Relaxed structures from a DFT study of these cases:
- Mg in place of one Ti atom 1.0 Å below the Si-terminated C54-TiSi2(111) surface; axes a < b < c
- Mg in place of one Ti atom 1.8 Å below the Si-terminated C54-TiSi2(111) surface; axes a < b < c
- Mg in place of one Ti atom 4.7 Å below the Si-terminated C54-TiSi2(111) surface; axes a < b < c

They can include metastable forms, forms that only their symmetry keeps from distorting, and reference structures, such as a clean host or a free molecule. Many lattices were held, and may come from another functional. Learned potentials proposed many of the starting structures, and made any amorphous part.

A slab (1 Mg, 36 Si and 17 Ti atoms), relaxed in rev-vdW-DF2 with the first 15 atoms held:
54
Lattice="7.6399 0 0 -3.5942 8.9087 0 0 0 24.4" pbc="T T F"
Si 1.923 2.756 5.5
Si -1.822 5.725 5.5
Si 2.073 8.695 5.5
Si 4.988 2.775 6.434
Si 1.243 5.744 6.434
Si -2.502 8.714 6.434
Ti 3.425 0.784 6.756
Ti -0.319 3.754 6.756
Ti 3.576 6.724 6.756
Ti 6.49 0.804 7.689
Ti 2.746 3.773 7.689
Ti -0.999 6.743 7.689
Si 1.183 1.783 8.011
Si 5.079 4.752 8.011
Si 1.334 7.722 8.011
Si 4.26 1.831 8.928
Si 0.516 4.794 8.922
Si 4.407 7.774 8.929
Si -1.102 2.859 9.213
Si 2.788 5.83 9.206
Si -0.949 8.805 9.216
Si 1.947 2.852 10.147
Si -1.794 5.823 10.132
Si 2.095 8.805 10.143
Ti 0.391 0.866 10.528
Ti 4.282 3.844 10.494
Ti 0.541 6.799 10.491
Ti 3.439 0.902 11.449
Ti -0.31 3.875 11.418
Ti 3.582 6.851 11.406
Si 5.794 1.836 11.746
Si 2.035 4.815 11.709
Si -1.718 7.781 11.688
Si 1.252 1.944 12.693
Si 5.146 4.901 12.682
Si 1.405 7.839 12.687
Si 3.516 2.952 12.985
Si -0.223 5.904 12.976
Si 3.674 8.888 12.999
Si 2.841 5.939 13.734
Si -0.863 8.806 13.737
Si -1.104 3.05 13.752
Ti 4.996 0.986 14.315
Ti 1.293 3.953 14.35
Ti -2.459 6.905 14.373
Ti 4.398 4.087 15.086
Ti 0.669 6.932 15.107
Mg 0.577 1.077 15.429
Si 2.959 8.021 15.362
Si 2.936 2.184 15.549
Si -0.914 5.089 15.525
Si 6.413 2.805 16.144
Si 2.783 5.743 16.112
Si -0.625 8.829 16.131

A slab (1 Mg, 36 Si and 17 Ti atoms), relaxed in rev-vdW-DF2 with the first 15 atoms held:
54
Lattice="7.6399 0 0 -3.5942 8.9087 0 0 0 24.4" pbc="T T F"
Si 1.923 2.756 5.5
Si -1.822 5.725 5.5
Si 2.073 8.695 5.5
Si 4.988 2.775 6.434
Si 1.243 5.744 6.434
Si -2.502 8.714 6.434
Ti 3.425 0.784 6.756
Ti -0.319 3.754 6.756
Ti 3.576 6.724 6.756
Ti 6.49 0.804 7.689
Ti 2.746 3.773 7.689
Ti -0.999 6.743 7.689
Si 1.183 1.783 8.011
Si 5.079 4.752 8.011
Si 1.334 7.722 8.011
Si 4.255 1.833 8.929
Si 0.512 4.794 8.93
Si 4.414 7.767 8.928
Si -1.102 2.857 9.217
Si 2.79 5.826 9.215
Si -0.948 8.797 9.214
Si 1.947 2.866 10.145
Si -1.802 5.826 10.137
Si 2.102 8.794 10.135
Ti 0.402 0.863 10.517
Ti 4.288 3.836 10.519
Ti 0.543 6.8 10.508
Ti 3.438 0.916 11.418
Ti -0.314 3.876 11.428
Ti 3.568 6.866 11.411
Si 5.8 1.843 11.688
Si -1.72 7.774 11.718
Si 2.047 4.81 11.755
Si 1.276 1.919 12.731
Si 5.147 4.884 12.711
Si 1.368 7.901 12.713
Si 3.499 2.983 13.007
Si -0.219 5.921 12.987
Si 3.722 8.873 12.99
Si -0.901 8.866 13.723
Si -1.033 2.982 13.766
Si 2.85 5.992 13.772
Ti 1.286 3.975 14.343
Ti -2.445 6.89 14.332
Mg 5.036 1.031 14.852
Ti 0.686 7.004 15.14
Ti 0.546 1.018 15.153
Ti 4.438 4.014 15.164
Si -0.904 5.152 15.52
Si 3.079 7.944 15.555
Si 2.737 2.247 15.674
Si 2.736 5.618 16.133
Si -0.954 8.728 16.1
Si -0.88 2.892 16.157

A slab (1 Mg, 36 Si and 17 Ti atoms), relaxed in rev-vdW-DF2 with the first 15 atoms held:
54
Lattice="7.6399 0 0 -3.5942 8.9087 0 0 0 24.4" pbc="T T F"
Si 1.923 2.756 5.5
Si -1.822 5.725 5.5
Si 2.073 8.695 5.5
Si 4.988 2.775 6.434
Si 1.243 5.744 6.434
Si -2.502 8.714 6.434
Ti 3.425 0.784 6.756
Ti -0.319 3.754 6.756
Ti 3.576 6.724 6.756
Ti 6.49 0.804 7.689
Ti 2.746 3.773 7.689
Ti -0.999 6.743 7.689
Si 1.183 1.783 8.011
Si 5.079 4.752 8.011
Si 1.334 7.722 8.011
Si 4.297 1.879 8.859
Si 0.519 4.81 8.929
Si 4.413 7.754 8.934
Si -0.998 8.796 9.149
Si -1.079 2.865 9.229
Si 2.806 5.823 9.226
Si 1.891 2.947 10.106
Si -1.802 5.841 10.144
Si 2.173 8.761 10.116
Ti 0.403 0.875 10.515
Ti 4.301 3.83 10.535
Ti 0.555 6.814 10.535
Mg 3.458 0.934 11.383
Ti -0.29 3.93 11.43
Ti 3.614 6.84 11.434
Si 5.881 1.861 11.784
Si 2.064 4.814 11.761
Si -1.694 7.736 11.782
Si 1.194 1.957 12.742
Si 5.187 4.911 12.735
Si 1.472 7.807 12.776
Si 3.55 3.035 13.033
Si -0.193 5.932 13.034
Si 3.694 8.881 12.997
Si -1.01 3.019 13.778
Si 2.9 5.935 13.785
Si -0.831 8.893 13.863
Ti 5.1 0.995 14.397
Ti 1.342 3.946 14.412
Ti -2.407 6.926 14.388
Ti 0.54 1.016 15.142
Ti 4.445 4.011 15.18
Ti 0.681 6.98 15.186
Si 2.867 2.066 15.482
Si 3.005 8.036 15.513
Si -0.885 5.09 15.553
Si -1.036 2.746 16.125
Si 2.816 5.708 16.145
Si -0.962 8.65 16.232
